Relaxed structures from a DFT study of NMe3 adsorbed on Ir(111), with a quarter layer of O in fcc hollows (2×2)

They can include metastable forms and reference structures, such as a clean host or a free molecule. Learned potentials proposed many of the starting structures, and made any amorphous part.

A slab (C3H9Ir64NO4), relaxed in r2SCAN+rVV10 with the first 32 atoms held:
81
Lattice="10.8437 0 0 -5.4218 9.3909 0 0 0 29" pbc="T T F"
Ir 0 1.565 5
Ir 2.711 1.565 5
Ir 5.422 1.565 5
Ir 8.133 1.565 5
Ir -1.355 3.913 5
Ir 1.355 3.913 5
Ir 4.066 3.913 5
Ir 6.777 3.913 5
Ir -2.711 6.261 5
Ir 0 6.261 5
Ir 2.711 6.261 5
Ir 5.422 6.261 5
Ir -4.066 8.608 5
Ir -1.355 8.608 5
Ir 1.355 8.608 5
Ir 4.066 8.608 5
Ir 1.355 0.783 7.213
Ir 4.066 0.783 7.213
Ir 6.777 0.783 7.213
Ir 9.488 0.783 7.213
Ir 0 3.13 7.213
Ir 2.711 3.13 7.213
Ir 5.422 3.13 7.213
Ir 8.133 3.13 7.213
Ir -1.355 5.478 7.213
Ir 1.355 5.478 7.213
Ir 4.066 5.478 7.213
Ir 6.777 5.478 7.213
Ir -2.711 7.826 7.213
Ir 0 7.826 7.213
Ir 2.711 7.826 7.213
Ir 5.422 7.826 7.213
Ir -1.35 2.349 9.384
Ir 1.36 2.343 9.401
Ir 6.781 2.346 9.404
Ir 4.069 2.35 9.383
Ir -2.703 4.692 9.378
Ir 0.001 4.692 9.384
Ir 2.718 4.691 9.381
Ir 5.421 4.692 9.382
Ir -4.063 7.046 9.394
Ir -1.354 7.042 9.401
Ir 1.359 7.044 9.383
Ir 4.073 7.042 9.4
Ir -5.413 9.386 9.386
Ir -2.712 9.386 9.394
Ir 0.007 9.386 9.378
Ir 2.713 9.386 9.383
Ir 0.054 1.608 11.624
Ir 2.657 1.607 11.629
Ir 5.475 1.595 11.634
Ir 8.073 1.6 11.635
Ir -1.354 3.912 11.56
Ir 1.357 3.853 11.634
Ir 4.068 3.912 11.562
Ir 6.778 3.852 11.634
Ir -2.649 6.282 11.624
Ir -0.053 6.292 11.636
Ir 2.763 6.29 11.634
Ir 5.358 6.287 11.63
Ir -1.343 8.544 11.623
Ir 4.056 8.54 11.625
Ir -4.064 8.607 11.602
Ir 1.357 8.608 11.56
O 9.485 0.785 12.844
O 1.355 5.478 12.849
O 4.059 0.78 12.851
O 6.776 5.486 12.851
H -4.093 8.614 13.386
H 0.251 1.505 14.641
H -3.713 7.336 14.602
C -3.724 8.423 14.556
H -2.737 8.88 14.552
H 4.269 8.66 14.725
H 1.837 1.437 15.439
N -4.615 9.015 15.416
C 0.812 1.072 15.481
H 5.043 7.308 15.584
C 4.928 8.391 15.561
H 0.347 1.396 16.413
H 4.467 8.727 16.49

A slab (C3H9Ir64NO4), relaxed in rev-vdW-DF2 with the first 32 atoms held:
81
Lattice="10.9141 0 0 -5.4571 9.4519 0 0 0 29.1885" pbc="T T F"
Ir 0 1.575 5.033
Ir 2.729 1.575 5.033
Ir 5.457 1.575 5.033
Ir 8.186 1.575 5.033
Ir -1.364 3.938 5.033
Ir 1.364 3.938 5.033
Ir 4.092 3.938 5.033
Ir 6.821 3.938 5.033
Ir -2.729 6.302 5.033
Ir 0 6.302 5.033
Ir 2.729 6.302 5.033
Ir 5.457 6.302 5.033
Ir -4.092 8.664 5.033
Ir -1.364 8.664 5.033
Ir 1.364 8.664 5.033
Ir 4.092 8.664 5.033
Ir 1.364 0.788 7.26
Ir 4.092 0.788 7.26
Ir 6.821 0.788 7.26
Ir 9.55 0.788 7.26
Ir 0 3.15 7.26
Ir 2.729 3.15 7.26
Ir 5.457 3.15 7.26
Ir 8.186 3.15 7.26
Ir -1.364 5.514 7.26
Ir 1.364 5.514 7.26
Ir 4.092 5.514 7.26
Ir 6.821 5.514 7.26
Ir -2.729 7.877 7.26
Ir 0 7.877 7.26
Ir 2.729 7.877 7.26
Ir 5.457 7.877 7.26
Ir 4.096 2.363 9.443
Ir 2.733 4.721 9.438
Ir 5.459 4.721 9.441
Ir -4.088 7.09 9.441
Ir 1.367 7.091 9.44
Ir -2.728 9.449 9.443
Ir 0.006 9.448 9.44
Ir 2.728 9.449 9.44
Ir -5.451 9.45 9.438
Ir -1.362 2.376 9.47
Ir 1.363 2.364 9.466
Ir 6.828 2.363 9.464
Ir -2.714 4.718 9.463
Ir -0.01 4.717 9.47
Ir -1.36 7.083 9.464
Ir 4.097 7.086 9.461
Ir 4.095 3.937 11.63
Ir -4.091 8.663 11.63
Ir 1.367 8.663 11.634
Ir 0.052 1.593 11.683
Ir 2.685 1.601 11.705
Ir 5.502 1.599 11.701
Ir 8.134 1.595 11.68
Ir 1.375 3.884 11.682
Ir 6.811 3.878 11.685
Ir -2.682 6.34 11.684
Ir -0.043 6.336 11.68
Ir 2.785 6.333 11.699
Ir 5.398 6.335 11.701
Ir -1.362 8.614 11.701
Ir 4.094 8.6 11.699
Ir -1.361 3.937 11.835
O 4.095 0.786 12.945
O 9.55 0.765 12.934
O 1.383 5.526 12.934
O 6.805 5.523 12.929
N -1.363 3.938 14.168
H -0.143 2.208 14.397
H 8.348 2.196 14.397
H 7.443 3.746 14.397
H 0.746 3.767 14.397
H -2.27 5.851 14.396
H -0.475 5.859 14.398
C 8.358 3.241 14.725
C -0.163 3.253 14.725
C -1.37 5.32 14.725
H -0.221 3.287 15.828
H 8.416 3.276 15.828
H -1.371 5.252 15.828

A slab (C3H9Ir64NO4), relaxed in vdW-DF2 with the first 32 atoms held:
81
Lattice="11.2731 0 0 -5.6365 9.7628 0 0 0 30.1484" pbc="T T F"
Ir 0 1.627 5.198
Ir 2.818 1.627 5.198
Ir 5.637 1.627 5.198
Ir 8.455 1.627 5.198
Ir -1.409 4.068 5.198
Ir 1.409 4.068 5.198
Ir 4.227 4.068 5.198
Ir 7.045 4.068 5.198
Ir -2.818 6.509 5.198
Ir 0 6.509 5.198
Ir 2.818 6.509 5.198
Ir 5.637 6.509 5.198
Ir -4.227 8.949 5.198
Ir -1.409 8.949 5.198
Ir 1.409 8.949 5.198
Ir 4.227 8.949 5.198
Ir 1.409 0.814 7.499
Ir 4.227 0.814 7.499
Ir 7.045 0.814 7.499
Ir 9.864 0.814 7.499
Ir 0 3.254 7.499
Ir 2.818 3.254 7.499
Ir 5.637 3.254 7.499
Ir 8.455 3.254 7.499
Ir -1.409 5.695 7.499
Ir 1.409 5.695 7.499
Ir 4.227 5.695 7.499
Ir 7.045 5.695 7.499
Ir -2.818 8.136 7.499
Ir 0 8.136 7.499
Ir 2.818 8.136 7.499
Ir 5.637 8.136 7.499
Ir 4.229 2.441 9.743
Ir 2.825 4.876 9.738
Ir 5.638 4.878 9.743
Ir -4.224 7.322 9.743
Ir 1.41 7.324 9.741
Ir -5.629 9.76 9.738
Ir -2.818 9.761 9.742
Ir 0.007 9.759 9.738
Ir 2.817 9.761 9.741
Ir 1.404 2.444 9.762
Ir 7.05 2.443 9.761
Ir -1.408 2.453 9.775
Ir -2.803 4.873 9.765
Ir -0.01 4.875 9.774
Ir -1.409 7.317 9.76
Ir 4.229 7.321 9.768
Ir 4.231 4.067 12.001
Ir -4.225 8.946 12.001
Ir 1.413 8.947 12.005
Ir 0.098 1.668 12.085
Ir 2.73 1.678 12.111
Ir 5.719 1.673 12.107
Ir 8.353 1.673 12.081
Ir 1.423 3.963 12.085
Ir 7.033 3.959 12.086
Ir -2.729 6.574 12.086
Ir -0.09 6.574 12.081
Ir 2.913 6.563 12.11
Ir 5.532 6.569 12.111
Ir 4.227 8.84 12.111
Ir -1.407 8.855 12.107
Ir -1.405 4.066 12.2
O 9.861 0.808 13.248
O 1.413 5.7 13.248
O 7.039 5.699 13.241
O 4.226 0.815 13.268
N -1.409 4.068 14.737
H -0.195 2.328 14.938
H 8.633 2.339 14.937
H 0.703 3.866 14.937
H 7.75 3.886 14.937
H -2.29 5.998 14.937
H -0.51 5.989 14.938
C -0.197 3.361 15.277
C 8.645 3.372 15.277
C -1.403 5.471 15.277
H -0.23 3.38 16.373
H 8.678 3.39 16.373
H -1.404 5.434 16.373
